Relaxed structures from a DFT study of Zr-Si divacancy in ZrSi (Cmcm)

They can include metastable forms and reference structures, such as a clean host or a free molecule. Learned potentials proposed many of the starting structures, and made any amorphous part.

A periodic cell (47 Si and 47 Zr atoms), relaxed in r2SCAN:
94
Lattice="-7.5379 9.9448 0 7.5379 9.9448 0 7.5379 0 -11.2805" pbc="T T T"
Zr 9.427 3.525 -10.355
Zr 3.777 8.512 -10.352
Zr 7.53 8.512 -10.352
Si 5.654 10.735 -10.359
Zr 9.418 13.47 -10.355
Si 3.756 15.656 -10.369
Si 7.551 15.656 -10.369
Zr 5.653 3.523 -10.338
Si 3.774 5.75 -10.339
Si 7.532 5.75 -10.339
Zr 11.311 8.484 -10.343
Si 1.869 10.715 -10.333
Si 9.438 10.715 -10.333
Si 13.191 10.713 -10.347
Zr 5.653 13.471 -10.343
Zr 7.534 18.429 -10.343
Si 3.76 4.192 -8.465
Si 7.547 4.192 -8.465
Zr 1.884 6.412 -8.463
Zr 9.422 6.412 -8.463
Si 1.885 9.162 -8.463
Si 5.653 9.172 -8.466
Si 9.422 9.162 -8.463
Zr -0.002 11.381 -8.467
Zr 3.77 11.381 -8.459
Zr 7.537 11.381 -8.459
Zr 11.308 11.381 -8.467
Si 3.76 14.137 -8.461
Si 7.547 14.137 -8.461
Zr 5.653 16.353 -8.484
Si 5.654 19.117 -8.46
Zr 5.653 6.408 -8.442
Zr 1.889 3.525 -6.572
Zr 5.653 3.526 -6.583
Si 3.756 5.711 -6.557
Si 7.551 5.711 -6.558
Zr -0.008 8.512 -6.574
Zr 3.773 8.485 -6.583
Zr 7.534 8.485 -6.583
Si -1.884 10.735 -6.567
Si 1.9 10.715 -6.593
Si 5.654 10.713 -6.579
Si 9.407 10.715 -6.593
Zr 1.88 13.47 -6.572
Zr 5.653 13.468 -6.588
Si 3.774 15.694 -6.587
Si 7.533 15.694 -6.587
Zr 3.777 18.457 -6.574
Zr 3.723 1.421 -4.762
Zr 0.047 11.366 -4.762
Si -0.006 4.21 -4.706
Zr 1.874 6.419 -4.695
Zr 5.653 6.409 -4.698
Si 1.893 9.179 -4.709
Si 5.654 9.166 -4.698
Si 9.414 9.179 -4.709
Zr 3.767 11.387 -4.697
Zr 7.539 11.387 -4.697
Si 3.775 14.155 -4.706
Zr 1.894 16.364 -4.696
Zr 5.653 16.395 -4.708
Si 3.858 4.155 -4.635
Si -1.885 9.301 -4.624
Si -0.089 14.099 -4.635
Si 1.931 0.791 -2.823
Zr 1.86 3.533 -2.823
Si 3.779 5.734 -2.823
Si -0.011 5.755 -2.823
Zr -3.783 8.513 -2.823
Zr 0.014 8.514 -2.823
Zr 3.755 8.5 -2.823
Zr 7.552 8.5 -2.823
Si 1.838 10.736 -2.823
Si 5.653 10.716 -2.823
Zr 1.908 13.478 -2.823
Zr 5.653 13.471 -2.823
Si -0.01 15.679 -2.823
Si 3.779 15.7 -2.823
Zr 1.874 6.419 -0.95
Si -1.885 9.301 -1.022
Si -3.68 14.099 -1.011
Si -0.09 14.099 -1.011
Zr 1.894 16.364 -0.95
Zr 0.002 1.442 -0.949
Si -0.006 4.21 -0.939
Zr -1.885 6.451 -0.938
Si -5.662 9.179 -0.937
Si 1.893 9.179 -0.937
Si 5.654 9.166 -0.947
Zr -3.815 11.366 -0.883
Zr 0.047 11.366 -0.883
Zr 3.767 11.387 -0.949
Si 3.775 14.155 -0.939
Zr -1.885 16.354 -0.948

A periodic cell (47 Si and 47 Zr atoms), relaxed in r2SCAN:
94
Lattice="-7.5379 9.9448 0 7.5379 9.9448 0 7.5379 0 -11.2805" pbc="T T T"
Zr 5.653 3.523 -10.351
Zr 3.774 8.506 -10.357
Zr 7.524 8.5 -10.35
Zr 9.416 13.469 -10.351
Zr 9.423 3.522 -10.342
Si 3.769 5.741 -10.341
Si 7.534 5.744 -10.345
Zr 11.306 8.507 -10.325
Si 1.878 10.725 -10.342
Si 5.66 10.713 -10.344
Si 9.407 10.721 -10.345
Si 13.194 10.717 -10.347
Zr 5.653 13.465 -10.336
Si 3.766 15.686 -10.348
Si 7.538 15.688 -10.349
Zr 7.536 18.445 -10.347
Si 3.769 4.183 -8.463
Si 7.538 4.195 -8.463
Zr 1.888 6.408 -8.463
Zr 5.647 6.412 -8.457
Zr 9.425 6.424 -8.461
Si 1.886 9.17 -8.472
Si 5.653 9.169 -8.46
Zr -0.008 11.375 -8.462
Zr 3.768 11.38 -8.457
Zr 7.538 11.374 -8.45
Zr 11.305 11.377 -8.464
Si 3.768 14.142 -8.462
Si 7.536 14.139 -8.46
Zr 5.651 16.373 -8.467
Si 9.409 9.19 -8.444
Si 5.664 19.142 -8.445
Zr 1.878 3.532 -6.59
Zr 5.662 3.536 -6.591
Si 3.767 5.738 -6.57
Si 7.539 5.735 -6.576
Zr 0.005 8.491 -6.586
Zr 3.768 8.501 -6.585
Zr 7.533 8.496 -6.573
Si 1.877 10.715 -6.584
Si 5.656 10.713 -6.577
Zr 1.881 13.462 -6.581
Zr 5.651 13.465 -6.577
Si 3.769 15.686 -6.582
Si 7.538 15.68 -6.582
Zr 3.782 18.446 -6.574
Si -1.975 10.745 -6.496
Si 9.506 10.733 -6.524
Si 3.772 4.15 -4.704
Si 0.003 4.183 -4.698
Zr 1.889 6.415 -4.7
Zr 5.647 6.41 -4.698
Si -1.861 9.229 -4.677
Si 1.888 9.171 -4.708
Si 5.65 9.169 -4.699
Si 9.445 9.173 -4.703
Zr 0.032 11.378 -4.734
Zr 3.759 11.38 -4.699
Zr 7.524 11.38 -4.696
Si -0.007 14.123 -4.702
Si 3.765 14.141 -4.701
Zr 1.879 16.361 -4.701
Zr 5.661 16.362 -4.716
Si 2.029 0.81 -2.885
Zr 1.883 3.539 -2.812
Si -0.01 5.75 -2.827
Si 3.771 5.735 -2.833
Zr -3.756 8.512 -2.834
Zr -0.014 8.514 -2.841
Zr 3.76 8.498 -2.82
Zr 7.543 8.501 -2.834
Si 1.841 10.713 -2.82
Si 5.655 10.711 -2.821
Zr -1.879 13.479 -2.822
Zr 1.879 13.468 -2.822
Zr 5.649 13.465 -2.825
Si -0.003 15.678 -2.829
Si 3.776 15.699 -2.827
Zr 0.006 1.429 -0.955
Si -5.663 9.201 -0.963
Si -1.892 9.277 -1.008
Si -0.002 4.198 -0.948
Si 3.776 4.185 -0.946
Zr -1.893 6.442 -0.939
Zr 1.885 6.415 -0.948
Si 1.879 9.17 -0.938
Si 5.651 9.168 -0.942
Zr -3.782 11.383 -0.885
Zr 0.004 11.391 -0.923
Zr 3.762 11.382 -0.949
Si -0.011 14.143 -0.949
Si 3.769 14.149 -0.947
Zr -1.892 16.354 -0.95
Zr 1.893 16.376 -0.949

A periodic cell (47 Si and 47 Zr atoms), relaxed in r2SCAN:
94
Lattice="-7.5379 9.9448 0 7.5379 9.9448 0 7.5379 0 -11.2805" pbc="T T T"
Zr 5.646 3.529 -10.351
Zr 3.793 8.506 -10.355
Si 1.89 10.7 -10.376
Si 5.671 10.675 -10.358
Zr 7.548 18.455 -10.356
Zr 9.427 3.512 -10.347
Si 7.532 5.742 -10.347
Si 3.77 5.759 -10.345
Zr 7.535 8.503 -10.336
Zr 11.305 8.502 -10.339
Si 9.408 10.723 -10.341
Si 13.19 10.718 -10.348
Zr 5.647 13.451 -10.341
Zr 9.42 13.473 -10.346
Si 3.767 15.684 -10.344
Si 7.537 15.686 -10.347
Si 3.768 4.197 -8.467
Si 7.536 4.195 -8.464
Zr 1.88 6.413 -8.457
Zr 5.655 6.413 -8.454
Zr 9.418 6.413 -8.467
Si 1.888 9.176 -8.474
Zr 0.006 11.382 -8.475
Zr 3.77 11.373 -8.476
Si 3.768 14.142 -8.457
Si 7.536 14.14 -8.46
Zr 5.655 16.358 -8.471
Si 5.666 19.109 -8.477
Si 5.666 9.165 -8.448
Si 9.426 9.176 -8.45
Zr 7.544 11.382 -8.449
Zr 11.308 11.373 -8.449
Zr 1.889 3.512 -6.577
Zr 5.647 3.506 -6.583
Si 3.767 5.739 -6.58
Si 7.537 5.741 -6.577
Zr -0.002 8.503 -6.588
Zr 3.767 8.502 -6.585
Zr 7.548 8.51 -6.569
Si -1.867 10.675 -6.567
Si 1.87 10.723 -6.584
Si 5.652 10.718 -6.577
Zr 1.882 13.473 -6.579
Zr 5.646 13.473 -6.573
Si 3.77 15.704 -6.579
Si 7.532 15.687 -6.577
Zr 3.793 18.451 -6.57
Si 9.428 10.7 -6.548
Zr 3.79 1.435 -4.715
Si -0.003 4.206 -4.694
Si 3.773 4.196 -4.702
Zr 1.883 6.42 -4.699
Zr 5.651 6.414 -4.697
Si 1.885 9.177 -4.712
Si 5.654 9.171 -4.701
Zr -0.021 11.372 -4.705
Zr 3.756 11.382 -4.699
Zr 7.535 11.386 -4.691
Si -0.008 14.146 -4.697
Si 3.764 14.147 -4.69
Zr 1.874 16.353 -4.713
Zr 5.653 16.383 -4.71
Si -1.918 9.232 -4.615
Si 9.519 9.155 -4.634
Si 1.933 0.778 -2.822
Zr 1.889 3.535 -2.822
Si 3.767 5.743 -2.822
Si -0.014 5.769 -2.822
Zr 0.033 8.502 -2.822
Zr 3.758 8.503 -2.822
Zr 7.523 8.505 -2.822
Si 1.837 10.716 -2.822
Si 5.649 10.712 -2.822
Zr -1.89 13.496 -2.822
Zr 1.879 13.47 -2.822
Zr 5.644 13.467 -2.822
Si 0.001 15.7 -2.822
Si 3.767 15.724 -2.822
Zr -0.003 1.442 -0.953
Si -0.003 4.206 -0.95
Si -5.557 9.156 -1.01
Si -1.918 9.232 -1.029
Si 3.764 14.147 -0.954
Si 3.773 4.196 -0.941
Zr -1.885 6.438 -0.934
Zr 1.883 6.42 -0.945
Si 1.885 9.177 -0.932
Si 5.654 9.171 -0.943
Zr -3.748 11.38 -0.929
Zr -0.02 11.372 -0.939
Zr 3.756 11.382 -0.945
Si -0.008 14.146 -0.947
Zr -1.887 16.359 -0.947
Zr 1.874 16.353 -0.931

A periodic cell (47 Si and 47 Zr atoms), relaxed in r2SCAN:
94
Lattice="-7.5379 9.9448 0 7.5379 9.9448 0 7.5379 0 -11.2805" pbc="T T T"
Si 7.537 15.584 -10.389
Zr 5.653 3.534 -10.329
Zr 9.435 3.542 -10.336
Si 3.771 5.746 -10.319
Si 7.542 5.748 -10.322
Zr 3.776 8.501 -10.329
Zr 7.537 8.507 -10.33
Zr 11.322 8.485 -10.33
Si 1.889 10.718 -10.328
Si 5.667 10.731 -10.326
Si 9.418 10.718 -10.33
Si 13.198 10.712 -10.328
Zr 5.647 13.478 -10.265
Zr 9.434 13.47 -10.303
Si 3.766 15.66 -10.343
Zr 7.536 18.419 -10.32
Zr 1.878 6.416 -8.451
Zr 0.007 11.393 -8.451
Zr 11.307 11.392 -8.451
Zr 5.666 16.355 -8.457
Si 3.761 4.195 -8.445
Si 7.548 4.199 -8.447
Zr 5.66 6.409 -8.425
Zr 9.427 6.416 -8.447
Si 1.887 9.172 -8.445
Si 5.657 9.175 -8.448
Si 9.429 9.173 -8.449
Zr 3.777 11.394 -8.442
Zr 7.545 11.396 -8.436
Si 3.77 14.136 -8.442
Si 7.551 14.147 -8.444
Si 5.661 19.119 -8.442
Zr 1.892 3.542 -6.55
Zr 5.659 3.54 -6.565
Zr 0.001 8.504 -6.557
Zr 3.778 8.492 -6.561
Zr 7.542 8.488 -6.567
Si -1.878 10.733 -6.563
Si 1.891 10.721 -6.563
Si 5.66 10.719 -6.562
Si 9.427 10.722 -6.56
Zr 1.884 13.486 -6.562
Zr 5.659 13.481 -6.557
Si 3.777 15.691 -6.572
Si 7.544 15.692 -6.561
Zr 3.78 18.453 -6.563
Si 3.763 5.726 -6.544
Si 7.556 5.719 -6.545
Zr 3.769 1.439 -4.69
Si 0.01 4.203 -4.677
Zr 1.887 6.42 -4.673
Zr 5.674 6.415 -4.674
Si -1.88 9.179 -4.67
Si 1.893 9.181 -4.677
Si 5.66 9.174 -4.682
Si 9.43 9.181 -4.682
Zr 0.015 11.38 -4.691
Zr 3.772 11.399 -4.681
Zr 7.543 11.396 -4.678
Si 3.768 14.146 -4.685
Zr 1.896 16.37 -4.686
Zr 5.659 16.36 -4.686
Si 3.86 4.183 -4.624
Si -0.084 14.116 -4.595
Si 1.894 0.789 -2.798
Zr 1.878 3.536 -2.796
Si 0.004 5.747 -2.8
Si 3.798 5.743 -2.803
Zr -3.757 8.501 -2.8
Zr 0.001 8.506 -2.798
Zr 3.771 8.5 -2.801
Zr 7.552 8.499 -2.816
Si 1.884 10.738 -2.802
Si 5.656 10.72 -2.801
Si -1.874 10.766 -2.804
Zr 1.924 13.483 -2.835
Zr 5.651 13.481 -2.799
Si 0.03 15.632 -2.777
Si 3.78 15.69 -2.808
Si -3.617 14.106 -0.985
Zr 0.003 1.451 -0.925
Si 0.009 4.205 -0.921
Zr -1.886 6.418 -0.92
Zr 1.896 6.415 -0.934
Si -5.656 9.166 -0.927
Si -1.876 9.181 -0.933
Si 1.889 9.183 -0.929
Si 5.668 9.162 -0.927
Zr -3.764 11.377 -0.912
Zr 0.012 11.382 -0.922
Zr 3.77 11.393 -0.922
Si 3.733 14.148 -0.92
Zr -1.865 16.349 -0.935
Zr 1.878 16.347 -0.941
